Relaxed point defects in SrAl2S4 (Cccm)

Each is one defect in a periodic cell, named by the atoms that it adds and removes. Nearby atoms may have rearranged, and its site needn't be the most stable one. Unless it was free, the lattice is the bulk crystal's, which may come from another functional.

Al in place of one S atom (Al17S31Sr8, charge +3), relaxed in r2SCAN:
56
Lattice="11.8732 0 0 5.9366 -10.5557 0 5.9366 0 -10.5834" pbc="T T T"
Al 20.123 -10.213 -10.582
Al 11.413 -3.634 -10.581
Al 14.831 -2.293 -10.582
S 19.452 -8.375 -8.979
S 13.452 -7.948 -8.871
S 10.31 -2.749 -8.883
S 16.278 -2.557 -8.875
Sr 11.939 -10.553 -7.886
Sr 14.877 -5.264 -7.936
Sr 8.842 -5.179 -7.74
Sr 11.569 -0.085 -7.723
S 10.363 -7.871 -7.029
S 16.334 -7.907 -6.986
S 7.428 -2.599 -6.972
S 13.238 -2.618 -7.045
S 16.184 -4.309 -5.369
Al 14.767 -2.507 -5.393
S 4.477 -0.931 -5.41
S 13.242 -9.601 -5.286
S 19.177 -9.602 -5.305
Al 8.896 -8.02 -5.301
Al 14.833 -8.019 -5.283
Al 11.851 -7.79 -5.328
Al 17.788 -7.79 -5.255
S 7.495 -6.211 -5.256
S 13.431 -6.211 -5.331
Al 5.895 -2.737 -5.325
Al 11.832 -2.738 -5.266
S 10.248 -4.31 -5.219
Al 8.83 -2.507 -5.193
S 10.414 -0.932 -5.176
S 10.395 -7.909 -3.598
S 16.297 -7.874 -3.555
S 13.359 -2.602 -3.617
S 7.298 -2.622 -3.544
Sr 14.785 -5.179 -2.85
Sr 5.637 -0.084 -2.866
Sr 17.877 -10.554 -2.7
Sr 8.942 -5.266 -2.649
S 7.517 -7.951 -1.713
S 4.38 -2.75 -1.699
S 10.342 -2.554 -1.709
S 13.519 -8.383 -1.607
S 10.54 -9.823 -0.005
S 16.452 -9.472 -0.001
Al 8.995 -8.143 -0.001
Al 11.886 -8.025 -0.002
Al 6.141 -7.706 -0.001
Al 15 -7.703 -0.002
S 10.428 -6.365 0
S 4.58 -6.029 0
S 13.392 -4.413 -0.005
S 7.593 -4.166 -0.001
Al 11.808 -2.777 -0.001
Al 2.863 -2.562 -0.001
S 1.337 -0.963 0.001

Al in place of one S atom (Al17S31Sr8, charge +5), loosely relaxed in r2SCAN:
56
Lattice="11.8732 0 0 5.9366 -10.5557 0 5.9366 0 -10.5834" pbc="T T T"
Al 20.263 -9.113 -10.566
Al 11.906 -2.745 -10.581
S 13.457 -0.768 -10.569
S 22.47 -9.424 -10.417
Al 11.853 -7.631 -10.353
S 16.462 -2.647 -9.026
S 19.262 -8.024 -8.876
S 11.892 -5.974 -8.899
S 10.418 -2.584 -8.926
Sr 15.008 -5.144 -8.194
Sr 8.448 -5.238 -8.123
Sr 17.657 -10.529 -7.93
Sr 5.911 -0.226 -7.904
S 16.141 -7.898 -7.09
S 7.343 -2.702 -7.115
S 13.377 -2.666 -7.145
S 10.383 -8.088 -6.677
Al 11.494 -6.098 -6.723
S 10.377 -4.449 -5.596
Al 8.818 -2.468 -5.481
Al 17.654 -7.744 -5.377
S 16.16 -4.411 -5.423
Al 11.935 -2.73 -5.433
Al 14.823 -2.551 -5.409
S 10.46 -1.017 -5.361
S 19.023 -9.6 -5.32
Al 14.806 -8.161 -5.325
S 7.43 -6.194 -5.332
Al 5.886 -2.852 -5.349
S 4.552 -0.996 -5.317
S 13.289 -9.803 -5.197
S 13.175 -6.389 -5.22
Al 8.672 -8.041 -5.148
Al 11.809 -8.199 -4.846
S 7.457 -2.7 -3.727
S 13.351 -2.658 -3.703
S 16.223 -7.848 -3.628
S 10.096 -8.087 -3.349
Sr 14.809 -5.193 -2.779
Sr 8.922 -5.059 -2.772
Sr 17.821 -10.51 -2.694
Sr 5.956 -0.228 -2.614
S 10.51 -2.521 -1.873
S 4.572 -2.701 -1.752
S 13.384 -8.064 -1.725
S 7.204 -7.684 -1.551
Al 9.323 -8.017 -0.993
S 10.361 -6.18 -0.247
S 13.565 -4.318 -0.184
S 7.689 -4.112 -0.207
Al 11.994 -2.705 -0.174
S 10.492 -9.617 -0.093
Al 3.053 -2.457 -0.089
Al 9.097 -2.389 -0.149
S 1.471 -0.874 -0.066
Al 11.907 -7.774 -0.027

Al in place of one S atom (Al17S31Sr8, charge -1), relaxed in r2SCAN:
56
Lattice="11.8732 0 0 5.9366 -10.5557 0 5.9366 0 -10.5834" pbc="T T T"
Al 14.787 -7.964 -10.571
Al 11.86 -7.763 -10.564
S 22.562 -9.678 -10.498
S 16.242 -9.65 -10.467
Al 17.761 -7.974 -10.483
S 10.091 -6.427 -10.537
Al 13.553 -0.306 -10.5
Al 20.699 -8.412 -10.165
S 16.441 -2.665 -8.977
S 13.337 -7.758 -8.852
S 10.422 -2.629 -8.935
S 19.113 -7.631 -8.718
Sr 14.855 -5.155 -8.093
Sr 8.95 -5.222 -7.97
Sr 6.02 -0.048 -7.988
Sr 17.691 -10.497 -7.847
S 10.348 -7.915 -6.986
S 7.469 -2.638 -7.03
S 13.322 -2.634 -7.045
S 16.266 -7.866 -6.95
S 16.23 -4.354 -5.377
Al 5.948 -2.774 -5.368
Al 14.829 -2.553 -5.381
S 4.537 -0.97 -5.432
S 13.227 -9.611 -5.288
Al 8.87 -7.993 -5.278
Al 14.793 -8.007 -5.259
Al 11.835 -7.812 -5.283
Al 17.761 -7.769 -5.256
S 7.484 -6.189 -5.251
S 10.295 -4.34 -5.298
Al 11.888 -2.758 -5.297
Al 8.899 -2.54 -5.286
S 19.16 -9.578 -5.247
S 13.403 -6.21 -5.215
S 10.477 -0.956 -5.241
S 10.359 -7.921 -3.574
S 7.38 -2.639 -3.627
S 13.415 -2.64 -3.641
S 16.275 -7.925 -3.548
Sr 5.62 -0.116 -2.741
Sr 14.936 -5.274 -2.64
Sr 8.874 -5.23 -2.602
Sr 11.862 -0.024 -2.612
S 10.615 -2.786 -1.857
S 4.446 -2.709 -1.788
S 7.387 -7.844 -1.702
S 13.373 -8.701 -1.43
Al 9.081 -2.288 -0.234
S 10.354 -6.264 -0.09
S 13.526 -4.401 -0.057
S 7.572 -4.062 -0.064
Al 11.964 -2.815 -0.066
Al 6.018 -2.364 -0.101
S 1.466 -0.993 -0.06
Al 3.036 -2.588 -0.045

Al in place of one S atom (Al17S31Sr8, charge -3), loosely relaxed in r2SCAN:
56
Lattice="11.8732 0 0 5.9366 -10.5557 0 5.9366 0 -10.5834" pbc="T T T"
Al 12.077 -2.305 -10.582
Al 13.637 -0.376 -10.558
S 13.334 -7.859 -8.869
S 16.527 -2.821 -8.862
S 10.426 -2.641 -8.862
S 19.145 -7.652 -8.825
Sr 17.795 -10.522 -7.977
Sr 8.966 -5.28 -8.031
Sr 14.794 -5.203 -8.034
Sr 5.866 -0.074 -8.013
S 10.357 -7.932 -7.001
S 16.279 -7.888 -6.983
S 13.361 -2.667 -6.971
S 7.466 -2.632 -7.008
S 13.235 -9.599 -5.316
S 19.172 -9.599 -5.274
Al 8.872 -8.003 -5.299
Al 14.807 -8.003 -5.289
Al 11.835 -7.8 -5.294
Al 17.771 -7.8 -5.293
S 7.481 -6.207 -5.284
S 13.418 -6.206 -5.305
S 10.307 -4.363 -5.284
S 16.25 -4.36 -5.31
Al 5.966 -2.77 -5.325
Al 11.904 -2.783 -5.265
Al 8.918 -2.558 -5.292
Al 14.853 -2.562 -5.298
S 4.558 -0.97 -5.331
S 10.502 -0.976 -5.253
S 10.342 -7.892 -3.604
S 16.292 -7.938 -3.587
S 7.424 -2.661 -3.617
S 13.403 -2.651 -3.58
Sr 11.886 -10.524 -2.595
Sr 14.914 -5.282 -2.562
Sr 8.86 -5.206 -2.56
Sr 11.829 -0.075 -2.58
S 13.214 -7.659 -1.766
S 7.402 -7.86 -1.726
S 10.59 -2.816 -1.738
S 4.498 -2.634 -1.732
S 16.614 -9.685 -0.015
S 10.433 -9.528 -0.004
Al 14.561 -8.518 -0.004
Al 8.856 -7.96 -0.005
Al 5.917 -7.798 -0.007
Al 11.836 -7.715 -0.004
S 4.18 -6.456 -0.001
S 10.219 -6.154 -0.004
S 13.585 -4.369 -0.012
S 7.525 -4.181 -0.008
Al 11.989 -2.834 -0.008
Al 3.098 -2.557 -0.009
Al 9.031 -2.38 -0.007
S 1.475 -0.992 -0.003

Al in place of one S atom (Al17S31Sr8, charge +2, atomic moments summing to 0.4 μB), loosely relaxed in r2SCAN:
56
Lattice="11.8732 0 0 5.9366 -10.5557 0 5.9366 0 -10.5834" pbc="T T T"
S 16.183 -6.232 -10.554
Al 11.851 -2.775 -10.557
Al 8.914 -2.515 -10.579
Al 14.831 -2.546 -10.569
S 13.243 -0.965 -10.56
S 7.32 -0.927 -10.574
S 16.39 -9.619 -10.545
Al 20.751 -8.105 -10.511
Al 17.816 -7.808 -10.524
S 13.439 -4.374 -10.548
S 10.386 -6.306 -10.426
S 10.367 -2.67 -8.856
S 16.338 -2.637 -8.88
S 19.292 -7.922 -8.816
Al 12.003 -6.624 -8.562
Sr 8.68 -5.153 -7.902
Sr 5.868 -0.122 -7.906
Sr 11.88 -0.053 -7.916
Sr 15.04 -5.157 -7.846
S 10.514 -7.879 -7.055
S 16.307 -7.928 -7.027
S 7.387 -2.597 -6.961
S 13.394 -2.648 -6.989
S 13.286 -9.629 -5.315
S 19.246 -9.594 -5.344
Al 8.899 -7.974 -5.299
Al 14.875 -8.044 -5.29
Al 17.799 -7.821 -5.321
S 7.497 -6.206 -5.298
S 13.481 -6.226 -5.324
S 10.271 -4.344 -5.332
Al 11.882 -2.787 -5.32
Al 8.905 -2.509 -5.282
Al 14.832 -2.511 -5.252
S 10.507 -0.953 -5.319
Al 11.936 -7.822 -5.238
S 16.253 -4.313 -5.218
Al 5.942 -2.717 -5.222
S 4.535 -0.916 -5.249
S 10.392 -7.901 -3.62
S 16.35 -7.93 -3.585
S 13.326 -2.68 -3.577
S 7.449 -2.609 -3.552
Sr 8.915 -5.2 -2.683
Sr 14.817 -5.248 -2.662
Sr 11.857 -0.106 -2.731
Sr 5.962 -0.029 -2.625
S 7.443 -7.992 -1.804
S 4.457 -2.661 -1.693
S 10.372 -2.663 -1.697
S 13.371 -7.898 -1.643
Al 5.963 -8.023 -0.162
Al 8.947 -8.027 -0.176
S 16.386 -9.713 -0.033
S 13.456 -4.337 -0.017
Al 11.872 -2.746 -0.017

Al in place of one S atom (Al17S31Sr8, charge +4, atomic moments summing to 0.3 μB), loosely relaxed in r2SCAN:
56
Lattice="11.8732 0 0 5.9366 -10.5557 0 5.9366 0 -10.5834" pbc="T T T"
S 13.451 -0.774 -10.567
Al 11.908 -2.747 -10.549
S 22.484 -9.382 -10.444
S 16.457 -2.642 -9.018
S 19.267 -8.036 -8.901
S 10.4 -2.543 -8.918
S 11.82 -5.906 -8.85
Sr 8.591 -5.269 -8.177
Sr 14.947 -5.161 -8.197
Sr 5.937 -0.171 -7.964
Sr 17.679 -10.536 -7.926
S 16.151 -7.905 -7.091
S 7.38 -2.724 -7.134
S 13.379 -2.665 -7.105
S 10.41 -8.081 -6.657
Al 11.535 -6.075 -6.705
S 10.401 -4.449 -5.512
Al 8.851 -2.517 -5.483
Al 17.676 -7.752 -5.386
S 7.457 -6.207 -5.369
S 16.176 -4.422 -5.417
Al 5.91 -2.864 -5.385
Al 11.956 -2.726 -5.371
Al 14.842 -2.566 -5.38
S 19.039 -9.61 -5.319
Al 14.808 -8.161 -5.328
S 4.575 -1.01 -5.343
S 10.467 -1.026 -5.34
S 13.297 -9.808 -5.207
S 13.194 -6.391 -5.164
Al 8.697 -8.054 -5.138
Al 11.818 -8.2 -4.832
S 7.46 -2.725 -3.739
S 13.391 -2.667 -3.659
S 16.242 -7.883 -3.643
S 10.106 -8.115 -3.331
Sr 14.928 -5.267 -2.687
Sr 8.864 -5.112 -2.746
Sr 17.823 -10.471 -2.648
Sr 5.96 -0.251 -2.615
S 10.502 -2.527 -1.869
S 13.364 -8.103 -1.749
S 4.58 -2.72 -1.729
S 7.198 -7.661 -1.579
Al 9.261 -8.035 -0.946
S 10.35 -6.204 -0.227
S 13.563 -4.318 -0.178
S 7.685 -4.121 -0.191
Al 11.983 -2.714 -0.171
S 10.482 -9.637 -0.089
Al 5.443 -7.247 -0.14
Al 3.044 -2.454 -0.087
Al 9.092 -2.39 -0.145
S 1.458 -0.882 -0.077
Al 14.365 -9.111 -0.008
Al 11.897 -7.803 -0.043

Al in place of one S atom (Al17S31Sr8, charge -2, atomic moments summing to 0.2 μB), loosely relaxed in r2SCAN:
56
Lattice="11.8732 0 0 5.9366 -10.5557 0 5.9366 0 -10.5834" pbc="T T T"
Al 20.535 -8.483 -10.58
S 10.124 -6.432 -10.581
Al 13.626 -0.42 -10.577
S 13.335 -7.859 -8.869
S 16.513 -2.798 -8.854
S 10.42 -2.641 -8.864
S 19.169 -7.726 -8.828
Sr 17.726 -10.501 -7.974
Sr 8.956 -5.291 -8.011
Sr 14.804 -5.221 -8.009
Sr 5.941 -0.054 -7.995
S 10.365 -7.935 -7.005
S 16.282 -7.888 -6.984
S 7.465 -2.636 -6.991
S 13.375 -2.625 -7.001
S 13.236 -9.595 -5.296
S 19.173 -9.595 -5.295
Al 8.875 -8 -5.308
Al 14.811 -8 -5.283
Al 11.84 -7.791 -5.297
Al 17.776 -7.79 -5.292
S 7.487 -6.199 -5.292
S 13.423 -6.199 -5.297
S 10.314 -4.34 -5.29
S 16.253 -4.341 -5.302
Al 5.969 -2.754 -5.302
Al 11.906 -2.756 -5.291
Al 8.922 -2.538 -5.282
Al 14.859 -2.542 -5.307
S 4.564 -0.951 -5.327
S 10.502 -0.951 -5.262
S 10.345 -7.891 -3.606
S 16.3 -7.939 -3.586
S 7.435 -2.623 -3.589
S 13.398 -2.646 -3.6
Sr 11.792 -10.504 -2.613
Sr 14.898 -5.297 -2.577
Sr 8.868 -5.223 -2.582
Sr 11.885 -0.056 -2.597
S 13.243 -7.739 -1.759
S 7.4 -7.861 -1.726
S 10.575 -2.796 -1.738
S 4.489 -2.645 -1.73
S 16.597 -9.678 -0.009
S 10.421 -9.541 -0.003
Al 8.853 -7.957 -0.005
Al 5.917 -7.784 -0.006
Al 11.841 -7.741 -0.004
S 10.241 -6.164 -0.003
S 13.566 -4.369 -0.007
S 7.522 -4.218 -0.006
Al 11.982 -2.817 -0.005
Al 3.074 -2.557 -0.006
Al 9.053 -2.451 -0.003
Al 6.076 -2.405 -0.004
S 1.472 -0.98 -0.003

Al in place of one Sr atom (Al17S32Sr7, charge +1), relaxed in r2SCAN:
56
Lattice="11.8732 0 0 5.9366 -10.5557 0 5.9366 0 -10.5834" pbc="T T T"
S 16.408 -9.721 -10.575
Al 14.757 -8.243 -10.571
Al 14.916 -2.33 -10.572
S 13.266 -0.85 -10.571
Al 17.726 -7.853 -10.506
Al 20.652 -7.946 -10.537
S 10.276 -6.237 -10.523
S 19.397 -4.337 -10.531
Al 11.946 -2.716 -10.506
Al 9.018 -2.625 -10.543
S 16.042 -6.365 -10.387
S 13.627 -4.207 -10.39
Al 5.931 -0.009 -9.442
S 16.622 -1.98 -8.951
S 13.049 -8.597 -8.945
S 19.238 -7.922 -8.819
S 10.427 -2.646 -8.822
Sr 11.868 -0.009 -7.875
Sr 8.896 -5.282 -7.792
Sr 14.832 -5.287 -7.723
S 10.343 -7.892 -7.004
S 16.25 -7.939 -6.971
S 7.459 -2.662 -7.008
S 13.415 -2.632 -6.973
S 19.178 -9.574 -5.335
Al 8.901 -7.992 -5.294
Al 11.833 -7.903 -5.317
Al 17.767 -7.772 -5.3
S 13.406 -6.265 -5.277
S 16.264 -4.299 -5.285
Al 11.9 -2.796 -5.299
Al 5.961 -2.657 -5.326
Al 8.893 -2.567 -5.292
S 10.494 -0.991 -5.333
S 13.254 -9.658 -5.236
Al 14.795 -8.084 -5.229
S 7.475 -6.198 -5.237
S 10.313 -4.365 -5.231
Al 14.872 -2.484 -5.233
S 4.536 -0.906 -5.243
S 10.359 -7.926 -3.574
S 16.319 -7.901 -3.561
S 13.35 -2.672 -3.562
S 7.427 -2.643 -3.578
Sr 11.866 -0.006 -2.895
Sr 14.839 -5.285 -2.697
Sr 5.928 -0.008 -2.695
Sr 8.894 -5.285 -2.618
S 7.413 -7.904 -1.718
S 10.383 -2.671 -1.722
S 13.263 -7.84 -1.647
S 4.539 -2.736 -1.649
S 16.302 -9.638 -0.318
S 1.495 -0.934 -0.32
Al 11.947 -2.748 -0.157
Al 5.85 -7.827 -0.149

Al in place of one Sr atom (Al17S32Sr7, charge +2, atomic moments summing to 0.6 μB), relaxed in r2SCAN:
56
Lattice="11.8732 0 0 5.9366 -10.5557 0 5.9366 0 -10.5834" pbc="T T T"
S 16.405 -9.717 -10.561
Al 14.751 -8.241 -10.571
Al 9.019 -2.62 -10.551
Al 14.92 -2.328 -10.57
S 13.269 -0.849 -10.553
Al 20.65 -7.948 -10.542
Al 17.725 -7.847 -10.502
S 10.274 -6.235 -10.52
S 19.399 -4.335 -10.534
Al 11.946 -2.718 -10.503
S 16.04 -6.363 -10.392
S 13.628 -4.205 -10.398
Al 5.931 -0.007 -9.476
S 13.04 -8.6 -8.947
S 16.632 -1.971 -8.949
S 19.241 -7.916 -8.818
S 10.422 -2.647 -8.824
Sr 11.864 -0.004 -7.894
Sr 8.891 -5.284 -7.828
Sr 14.826 -5.29 -7.764
S 10.335 -7.918 -6.995
S 16.25 -7.935 -6.986
S 7.468 -2.666 -7.005
S 13.415 -2.637 -6.992
S 19.177 -9.572 -5.341
Al 8.89 -8 -5.278
Al 11.813 -7.874 -5.302
Al 17.762 -7.767 -5.311
S 13.405 -6.273 -5.285
S 16.264 -4.297 -5.294
Al 11.903 -2.801 -5.313
Al 5.983 -2.696 -5.321
Al 8.906 -2.567 -5.287
Al 14.845 -2.5 -5.251
S 10.493 -0.995 -5.336
S 13.241 -9.639 -5.181
Al 14.819 -8.079 -5.243
S 7.474 -6.19 -5.249
S 10.321 -4.379 -5.248
S 4.549 -0.933 -5.171
S 10.352 -7.931 -3.565
S 16.32 -7.897 -3.569
S 13.349 -2.671 -3.573
S 7.434 -2.629 -3.578
Sr 11.866 -0.003 -2.891
Sr 14.838 -5.287 -2.663
Sr 8.901 -5.287 -2.581
Sr 5.939 0 -2.609
S 7.413 -7.905 -1.723
S 4.545 -2.731 -1.655
S 10.384 -2.664 -1.724
S 13.258 -7.835 -1.65
S 16.298 -9.635 -0.336
S 1.5 -0.933 -0.34
Al 5.849 -7.823 -0.156
Al 11.951 -2.746 -0.161

One interstitial Sr atom (Al32S64Sr17, charge +2), relaxed in r2SCAN:
113
Lattice="0 10.5557 10.5834 0 10.5557 -10.5834 -11.8732 10.5557 0" pbc="T T T"
S -4.444 13.289 -8.881
S -7.429 18.376 -8.88
Sr 0.001 10.557 -7.945
Sr -5.937 15.83 -7.94
S -1.446 13.134 -7.005
S -10.428 18.534 -7.005
S -4.349 14.901 -5.411
S -7.525 16.765 -5.412
Al -0.019 7.841 -5.272
Al -2.98 8.04 -5.288
S -1.409 9.638 -5.272
S -4.552 11.498 -5.301
Al -2.952 13.062 -5.327
Al -5.936 13.288 -5.268
Al -5.937 18.376 -5.268
Al -8.921 18.604 -5.328
S -7.321 20.167 -5.301
S -10.465 22.028 -5.273
Al -8.894 23.626 -5.287
Al -11.854 23.826 -5.272
S -10.346 14.901 -5.204
S -1.527 16.764 -5.204
S -4.454 7.922 -3.575
S -7.41 13.217 -3.579
S -1.504 13.2 -3.603
S -4.462 18.447 -3.58
S -10.368 18.466 -3.605
S -7.418 23.743 -3.575
Sr -5.941 10.554 -2.646
Sr 0 10.553 -2.647
Sr -8.904 15.847 -2.605
Sr -2.97 15.816 -2.605
Sr -5.932 21.108 -2.647
S -1.504 7.91 -1.689
S -10.361 13.167 -1.726
S -4.456 13.188 -1.718
S -7.419 18.477 -1.718
S -1.515 18.499 -1.726
S -10.371 23.756 -1.691
S -1.529 4.345 -0.088
S -10.345 27.321 -0.088
Al -5.936 7.822 -0.026
Al -8.913 7.984 -0.032
Al -2.952 8.048 0.034
S -10.467 9.597 0.002
S -4.552 9.612 0.008
S -7.321 11.483 0.003
S -1.408 11.473 -0.021
Al -8.901 13.075 0
Al -2.981 13.07 -0.006
Al -11.84 13.284 -0.034
Al -5.93 13.297 -0.006
Al -0.02 13.272 -0.021
S -7.511 14.884 -0.004
S -1.579 14.877 0.013
S -10.295 16.79 0.013
S -4.363 16.783 -0.004
Al -11.854 18.395 -0.021
Al -5.944 18.369 -0.006
Al -0.034 18.383 -0.035
Al -8.893 18.596 -0.005
Al -2.973 18.592 0.001
S -10.465 20.193 -0.021
S -4.553 20.183 0.002
S -7.323 22.053 0.007
S -1.406 22.069 0.003
Al -8.922 23.617 0.032
Al -2.961 23.682 -0.032
Al -5.938 23.842 -0.027
S -4.348 6.211 0.117
S -7.525 25.455 0.116
S -1.445 7.978 1.712
S -10.393 13.2 1.695
S -4.454 13.18 1.702
S -7.418 18.487 1.702
S -1.479 18.468 1.695
S -10.427 23.69 1.711
Sr -2.272 5.279 2.646
Sr -5.937 10.579 2.645
Sr -8.846 15.835 2.646
Sr -3.027 15.835 2.646
Sr -5.937 21.09 2.645
Sr -9.601 26.39 2.645
Sr -0.001 10.557 2.653
S -4.444 7.819 3.587
S -7.421 13.18 3.589
S -1.481 13.2 3.596
S -10.394 18.468 3.596
S -4.454 18.488 3.589
S -7.43 23.846 3.587
Al -2.96 7.983 5.322
S -1.407 9.596 5.289
S -4.552 11.483 5.287
Al -2.974 13.075 5.29
Al -5.945 13.296 5.296
Al -0.034 13.283 5.325
S -10.296 14.876 5.278
S -4.365 14.884 5.295
S -7.509 16.782 5.294
S -1.577 16.79 5.277
Al -11.839 18.383 5.325
Al -5.929 18.37 5.297
Al -8.9 18.591 5.29
S -7.321 20.184 5.288
S -10.467 22.069 5.288
Al -8.913 23.683 5.322
S -1.514 13.167 7.016
S -10.358 18.499 7.016
Sr 0 10.554 7.937
Sr -8.903 15.817 7.896
Sr -2.97 15.847 7.895
S -4.463 13.216 8.869
S -7.411 18.448 8.87

One Sr vacancy (Al32S64Sr15, charge -2), relaxed in r2SCAN:
111
Lattice="0 10.5557 10.5834 0 10.5557 -10.5834 -11.8732 10.5557 0" pbc="T T T"
S -4.45 13.193 -8.904
S -7.423 18.475 -8.903
Sr -2.943 15.803 -7.938
Sr -8.932 15.867 -7.938
S -1.513 13.27 -7.015
S -10.363 18.397 -7.014
Al -0.002 7.873 -5.362
Al 0.001 13.236 -5.364
Al -2.954 8.048 -5.257
S -4.542 11.525 -5.28
Al -2.943 13.121 -5.317
Al -5.943 13.317 -5.289
S -10.296 14.873 -5.294
S -4.376 14.915 -5.274
S -7.498 16.751 -5.275
S -1.579 16.794 -5.295
Al -5.932 18.349 -5.289
Al -8.932 18.545 -5.316
S -7.333 20.141 -5.28
Al -8.921 23.619 -5.258
S -1.414 9.629 -5.238
S -10.46 22.037 -5.239
S -4.464 7.901 -3.565
S -7.427 13.185 -3.587
S -1.469 13.202 -3.606
S -10.404 18.463 -3.605
S -4.446 18.48 -3.586
S -7.41 23.764 -3.566
Sr -0.001 10.554 -2.701
Sr -2.941 5.275 -2.645
Sr -5.937 10.546 -2.645
Sr -8.941 15.832 -2.646
Sr -2.934 15.831 -2.646
Sr -5.937 21.117 -2.646
Sr -8.935 26.387 -2.645
S -1.489 7.918 -1.694
S -10.405 13.202 -1.685
S -4.447 13.185 -1.704
S -7.429 18.48 -1.704
S -1.471 18.463 -1.685
S -10.387 23.747 -1.695
S -10.462 9.63 -0.051
S -1.413 22.037 -0.052
S -1.57 4.322 -0.001
S -4.356 6.22 0.004
Al -5.946 7.802 -0.013
Al -0.007 7.819 0.002
Al -8.921 8.049 -0.033
Al -2.967 8.026 0.007
S -4.551 9.613 0.008
S -7.332 11.526 -0.01
S -1.389 11.486 0.004
Al -8.931 13.121 0.026
Al -2.975 13.073 0.007
Al -5.932 13.318 -0.001
S -7.499 14.916 -0.017
S -1.58 14.873 0.004
S -10.295 16.794 0.004
S -4.376 16.751 -0.016
Al -5.943 18.349 -0.001
Al -2.944 18.546 0.026
Al -8.9 18.594 0.008
S -4.543 20.141 -0.01
S -10.486 20.181 0.003
S -7.324 22.054 0.009
Al -8.908 23.641 0.006
Al -2.954 23.618 -0.034
Al -11.868 23.848 0.002
Al -5.929 23.865 -0.013
S -7.519 25.447 0.003
S -10.305 27.345 0.001
Al -0.001 2.681 0.072
Al 0 18.43 0.073
S -1.484 7.925 1.713
S -4.455 13.192 1.709
S -10.361 13.269 1.724
S -1.513 18.399 1.724
S -7.419 18.476 1.709
S -10.389 23.743 1.713
Sr -6.02 10.558 2.647
Sr -0.001 10.557 2.647
Sr -8.932 15.803 2.648
Sr -2.943 15.867 2.648
Sr -5.855 21.113 2.647
S -4.456 7.921 3.585
S -7.425 13.194 3.613
S -1.486 13.186 3.58
S -10.39 18.482 3.58
S -4.452 18.474 3.614
S -7.42 23.747 3.584
Al -2.975 8.038 5.286
S -1.39 9.626 5.29
S -4.551 11.498 5.284
Al -2.967 13.085 5.287
Al -5.947 13.309 5.305
Al -0.007 13.291 5.291
S -10.306 14.878 5.294
S -4.357 14.891 5.29
S -7.518 16.775 5.29
S -1.569 16.788 5.294
Al -11.868 18.375 5.291
Al -5.929 18.358 5.307
Al -8.908 18.581 5.287
S -7.324 20.168 5.285
S -10.485 22.04 5.289
Al -8.9 23.628 5.286
S -1.488 13.191 6.987
S -10.386 18.474 6.987
Sr -0.001 10.554 7.995
S -4.465 13.208 8.858
S -7.411 18.457 8.858
